Relaxed structures: P63/mmc Mg(0001) on P63/mmc CuScO2(11-20)

15 cells of Mg(0001) on 2 of CuScO2(11-20), with [25-70] along [1-100]; the film is strained by +1.6% and −2.8% in the plane and +0.4% along its normal. The learned potential PET-MAD placed the film on the substrate, for up to three pairs of terminations. DFT then relaxed up to 6 Å on each side of the interface, with the rest of the substrate held and the rest of the film rigid, and the same atoms of each slab alone.

The interface (Cu48Mg75O96Sc48), relaxed in r2SCAN+rVV10:
267
Lattice="11.1272 0 0 0 11.3781 0 0 0 44.8" pbc="T T F"
O 1.075 1.029 7.137
O 6.638 1.029 7.137
O 1.072 4.646 7.146
O 6.636 4.646 7.146
O 4.488 6.72 7.14
O 10.052 6.72 7.14
O 4.487 10.335 7.146
O 10.051 10.335 7.146
Cu 1.067 2.837 7.277
Cu 6.63 2.837 7.277
Sc 2.779 5.684 7.256
Sc 8.342 5.684 7.256
Cu 4.499 8.527 7.28
Cu 10.063 8.527 7.28
Sc 2.78 11.372 7.256
Sc 8.343 11.372 7.256
Sc 5.561 5.685 8.57
Sc 11.124 5.685 8.57
Sc 5.562 11.375 8.568
Sc 11.126 11.375 8.568
O 3.709 1.027 8.685
O 9.273 1.027 8.685
Cu 3.661 2.841 8.739
Cu 9.225 2.841 8.739
O 3.707 4.657 8.691
O 9.271 4.657 8.691
O 1.852 6.717 8.687
O 7.416 6.717 8.687
Cu 1.897 8.531 8.74
Cu 7.46 8.531 8.74
O 1.853 10.347 8.691
O 7.417 10.347 8.691
Sc 2.781 0.001 10.326
Sc 8.345 0.001 10.326
O 0.929 1.013 10.275
O 6.493 1.013 10.275
Cu 0.94 2.843 10.256
Cu 6.503 2.843 10.256
O 0.928 4.675 10.278
O 6.492 4.675 10.278
Sc 2.781 5.688 10.326
Sc 8.344 5.688 10.326
O 4.634 6.702 10.276
O 10.198 6.702 10.276
Cu 4.628 8.533 10.255
Cu 10.191 8.533 10.255
O 4.635 10.365 10.276
O 10.199 10.365 10.276
Sc 0 0 11.87
Sc 5.564 0 11.87
O 3.709 1.02 11.87
O 9.273 1.02 11.87
Cu 3.709 2.845 11.87
Cu 9.273 2.845 11.87
O 3.709 4.669 11.87
O 9.273 4.669 11.87
Sc 0 5.689 11.87
Sc 5.564 5.689 11.87
O 1.855 6.709 11.87
O 7.418 6.709 11.87
Cu 1.855 8.534 11.87
Cu 7.418 8.534 11.87
O 1.855 10.358 11.87
O 7.418 10.358 11.87
Sc 2.782 0 13.476
Sc 8.345 0 13.476
O 0.927 1.02 13.476
O 6.491 1.02 13.476
Cu 0.927 2.845 13.476
Cu 6.491 2.845 13.476
O 0.927 4.669 13.476
O 6.491 4.669 13.476
Sc 2.782 5.689 13.476
Sc 8.345 5.689 13.476
O 4.636 6.709 13.476
O 10.2 6.709 13.476
Cu 4.636 8.534 13.476
Cu 10.2 8.534 13.476
O 4.636 10.358 13.476
O 10.2 10.358 13.476
Sc 0 0 15.082
Sc 5.564 0 15.082
O 3.709 1.02 15.082
O 9.273 1.02 15.082
Cu 3.709 2.845 15.082
Cu 9.273 2.845 15.082
O 3.709 4.669 15.082
O 9.273 4.669 15.082
Sc 0 5.689 15.082
Sc 5.564 5.689 15.082
O 1.855 6.709 15.082
O 7.418 6.709 15.082
Cu 1.855 8.534 15.082
Cu 7.418 8.534 15.082
O 1.855 10.358 15.082
O 7.418 10.358 15.082
Sc 2.782 0 16.688
Sc 8.345 0 16.688
O 0.927 1.02 16.688
O 6.491 1.02 16.688
Cu 0.927 2.845 16.688
Cu 6.491 2.845 16.688
O 0.927 4.669 16.688
O 6.491 4.669 16.688
Sc 2.782 5.689 16.688
Sc 8.345 5.689 16.688
O 4.636 6.709 16.688
O 10.2 6.709 16.688
Cu 4.636 8.534 16.688
Cu 10.2 8.534 16.688
O 4.636 10.358 16.688
O 10.2 10.358 16.688
Sc 0 0 18.294
Sc 5.564 0 18.294
O 3.709 1.02 18.294
O 9.273 1.02 18.294
Cu 3.709 2.845 18.294
Cu 9.273 2.845 18.294
O 3.709 4.669 18.294
O 9.273 4.669 18.294
Sc 0 5.689 18.294
Sc 5.564 5.689 18.294
O 1.855 6.709 18.294
O 7.418 6.709 18.294
Cu 1.855 8.534 18.294
Cu 7.418 8.534 18.294
O 1.855 10.358 18.294
O 7.418 10.358 18.294
Sc 2.778 0.001 19.889
O 0.919 1.025 19.881
O 6.485 1.029 19.892
Cu 0.933 2.844 19.875
Cu 6.484 2.852 19.895
O 0.946 4.662 19.883
O 6.5 4.675 19.899
Sc 2.794 5.692 19.902
Sc 8.356 5.699 19.908
O 4.646 6.72 19.889
O 10.217 6.706 19.902
Cu 4.641 8.541 19.889
Cu 10.211 8.528 19.892
O 4.635 10.361 19.899
O 10.182 10.351 19.874
Sc 8.331 11.373 19.912
Sc 11.094 0.016 21.443
Sc 5.553 0.015 21.48
O 3.696 1.036 21.47
O 9.247 1.018 21.508
Cu 3.729 2.863 21.496
O 3.742 4.688 21.505
O 9.293 4.66 21.488
Sc 0.023 5.658 21.474
Sc 5.592 5.717 21.475
O 1.858 6.709 21.493
O 7.45 6.713 21.509
Cu 1.826 8.531 21.464
O 1.824 10.353 21.464
O 7.391 10.375 21.525
Cu 9.281 2.838 21.552
Cu 7.408 8.544 21.57
Cu 10.192 8.466 23.037
O 10.111 10.273 22.983
Sc 2.75 0.004 23.078
O 0.859 0.962 23.091
O 6.462 1.088 23.092
Cu 0.864 2.794 23.11
Cu 6.462 2.898 23.091
O 0.977 4.622 23.082
O 6.498 4.71 23.126
Sc 2.817 5.724 23.128
O 10.246 6.656 23.115
O 4.68 6.776 23.076
Cu 4.73 8.595 23.103
O 4.628 10.415 23.126
Sc 8.302 0.034 23.191
Sc 8.39 5.644 23.163
Cu 9.482 2.749 24.447
Cu 7.211 8.6 24.419
Sc 11.082 11.113 24.514
Sc 5.475 0.171 24.624
O 3.629 1.113 24.583
Sc 0.041 5.612 24.605
Sc 5.634 5.808 24.61
O 7.475 6.787 24.621
O 9.45 0.926 24.692
Cu 3.724 2.96 24.678
O 9.366 4.577 24.657
O 3.827 4.815 24.702
O 1.817 6.666 24.681
O 1.852 10.398 24.68
O 7.22 10.428 24.666
Cu 1.734 8.531 24.761
Mg 2.451 0.393 26.147
Mg 2.896 5.78 26.284
Mg 8.201 7.113 26.569
Mg 9.061 4.221 26.737
Mg 7.573 10.237 26.698
Mg 9.738 1.13 26.839
Mg 0.948 3.249 27.129
Mg 10.485 9.37 27.232
Mg 6.832 1.977 27.285
Mg 5.281 7.966 27.28
Mg 3.934 2.748 27.484
Mg 2.359 8.823 27.462
Mg 6.072 4.966 27.607
Mg 0.077 6.434 27.579
Mg 4.784 10.998 27.697
Mg 8.13 0.428 29.681
Mg 10.329 2.763 29.729
Mg 3.657 7.278 29.846
Mg 8.844 8.783 29.763
Mg 11.112 11.125 29.778
Mg 2.178 1.975 29.856
Mg 7.404 3.523 29.938
Mg 1.468 5.005 29.853
Mg 9.533 5.748 29.896
Mg 5.198 1.325 30.035
Mg 4.411 4.32 30.02
Mg 6.637 6.614 29.977
Mg 0.686 8.104 29.974
Mg 5.926 9.567 29.98
Mg 2.943 10.371 29.989
Mg 1.669 0.308 32.5
Mg 9.829 1.067 32.5
Mg 6.862 1.825 32.5
Mg 3.895 2.584 32.5
Mg 0.928 3.342 32.5
Mg 9.088 4.101 32.5
Mg 6.12 4.859 32.5
Mg 3.153 5.618 32.5
Mg 0.186 6.376 32.5
Mg 8.346 7.135 32.5
Mg 5.378 7.893 32.5
Mg 2.411 8.652 32.5
Mg 10.571 9.41 32.5
Mg 7.604 10.169 32.5
Mg 4.637 10.928 32.5
Mg 8.12 0.501 35.101
Mg 5.152 1.259 35.101
Mg 2.185 2.018 35.101
Mg 10.345 2.776 35.101
Mg 7.378 3.535 35.101
Mg 4.411 4.294 35.101
Mg 1.443 5.052 35.101
Mg 9.603 5.811 35.101
Mg 6.636 6.569 35.101
Mg 3.669 7.328 35.101
Mg 0.702 8.086 35.101
Mg 8.861 8.845 35.101
Mg 5.894 9.603 35.101
Mg 2.927 10.362 35.101
Mg 11.087 11.12 35.101
Mg 1.669 0.308 37.724
Mg 9.829 1.067 37.724
Mg 6.861 1.825 37.724
Mg 3.894 2.584 37.724
Mg 0.927 3.342 37.724
Mg 9.087 4.101 37.724
Mg 6.12 4.86 37.724
Mg 3.152 5.618 37.724
Mg 0.185 6.377 37.724
Mg 8.345 7.135 37.724
Mg 5.378 7.894 37.724
Mg 2.411 8.652 37.724
Mg 10.57 9.411 37.724
Mg 7.603 10.169 37.724
Mg 4.636 10.928 37.724

The strained slab of P63/mmc Mg(0001) alone (Mg75), relaxed in r2SCAN+rVV10:
75
Lattice="11.1272 0 0 0 11.3781 0 0 0 24" pbc="T T F"
Mg 1.669 0.296 6.777
Mg 9.829 1.058 6.786
Mg 6.86 1.815 6.779
Mg 3.893 2.574 6.779
Mg 0.926 3.334 6.781
Mg 9.088 4.092 6.781
Mg 6.12 4.85 6.779
Mg 3.152 5.607 6.781
Mg 0.184 6.367 6.782
Mg 8.344 7.127 6.78
Mg 5.377 7.882 6.781
Mg 2.41 8.642 6.777
Mg 10.57 9.402 6.783
Mg 7.602 10.161 6.781
Mg 4.635 10.918 6.779
Mg 8.134 0.476 9.403
Mg 5.168 1.232 9.401
Mg 2.2 1.989 9.401
Mg 10.359 2.753 9.407
Mg 7.392 3.508 9.402
Mg 4.425 4.265 9.403
Mg 1.456 5.024 9.403
Mg 9.616 5.787 9.404
Mg 6.649 6.542 9.404
Mg 3.682 7.3 9.402
Mg 0.716 8.062 9.402
Mg 8.875 8.821 9.403
Mg 5.908 9.576 9.402
Mg 2.941 10.333 9.402
Mg 11.1 11.095 9.403
Mg 1.672 0.296 11.999
Mg 9.832 1.054 11.999
Mg 6.865 1.813 11.999
Mg 3.898 2.571 11.999
Mg 0.93 3.33 11.999
Mg 9.09 4.088 11.999
Mg 6.123 4.847 11.999
Mg 3.156 5.605 11.999
Mg 0.189 6.364 11.999
Mg 8.349 7.122 11.999
Mg 5.381 7.881 11.999
Mg 2.414 8.639 11.999
Mg 10.574 9.398 11.999
Mg 7.607 10.157 11.999
Mg 4.64 10.915 11.999
Mg 8.123 0.488 14.601
Mg 5.155 1.247 14.601
Mg 2.188 2.006 14.601
Mg 10.348 2.764 14.601
Mg 7.381 3.523 14.601
Mg 4.413 4.281 14.601
Mg 1.446 5.04 14.601
Mg 9.606 5.798 14.601
Mg 6.639 6.557 14.601
Mg 3.672 7.315 14.601
Mg 0.704 8.074 14.601
Mg 8.864 8.832 14.601
Mg 5.897 9.591 14.601
Mg 2.93 10.35 14.601
Mg 11.09 11.108 14.601
Mg 1.672 0.296 17.223
Mg 9.832 1.054 17.223
Mg 6.864 1.813 17.223
Mg 3.897 2.572 17.223
Mg 0.93 3.33 17.223
Mg 9.09 4.089 17.223
Mg 6.122 4.847 17.223
Mg 3.155 5.606 17.223
Mg 0.188 6.364 17.223
Mg 8.348 7.123 17.223
Mg 5.381 7.881 17.223
Mg 2.413 8.64 17.223
Mg 10.573 9.398 17.223
Mg 7.606 10.157 17.223
Mg 4.639 10.915 17.223
